Relaxed structures: I4/mmm In(101) on I4/mmm HfH2(101)

1 cell of In(101) on 1 of HfH2(101), with [010] along [11-1]; the film is strained by +3.9% and −3.8% in the plane and +0.5% along its normal. The learned potential PET-MAD placed the film on the substrate, for up to three pairs of terminations. DFT then relaxed up to 6 Å on each side of the interface, with the rest of the substrate held and the rest of the film rigid, and the same atoms of each slab alone.

The interface (8 H, 4 Hf and 5 In atoms), relaxed in r2SCAN+rVV10:
17
Lattice="3.2549 0 0 -1.4264 2.9256 0 0 0 35.84" pbc="T T F"
H 0.99 1.416 6.723
Hf -0.61 2.41 7.534
H 2.425 0.511 8.22
H -0.841 2.556 9.551
Hf 2.211 0.648 10.287
H 0.588 1.664 10.956
H 2.006 0.776 12.322
Hf 0.364 1.802 13
H -1.236 2.801 13.706
H 0.289 1.848 15.011
Hf -1.323 2.854 15.794
H 1.762 0.927 16.235
In 0.225 1.888 18.328
In 0.495 1.706 21.237
In -1.296 2.899 23.924
In 1.822 0.972 26.571
In 0.243 1.986 29.285

The slab of I4/mmm HfH2(101) alone (8 H and 4 Hf atoms), relaxed in r2SCAN+rVV10:
12
Lattice="3.2549 0 0 -1.4264 2.9256 0 0 0 23.04" pbc="T T F"
H 0.99 1.416 6.622
Hf -0.61 2.41 7.433
H 2.425 0.511 8.119
H -0.841 2.556 9.45
Hf 2.211 0.648 10.186
H 0.588 1.664 10.855
H 1.969 0.801 12.205
Hf 0.336 1.823 12.885
H -1.32 2.858 13.613
H 0.067 1.992 14.959
Hf 3.101 0.096 15.58
H 1.52 1.084 16.444

The strained slab of I4/mmm In(101) alone (5 In atoms), relaxed in r2SCAN+rVV10:
5
Lattice="3.2549 0 0 -1.4264 2.9256 0 0 0 24" pbc="T T F"
In 2.308 0.749 6.549
In 0.541 1.864 9.3
In -1.084 2.902 11.984
In 2.034 0.975 14.63
In 0.455 1.989 17.345
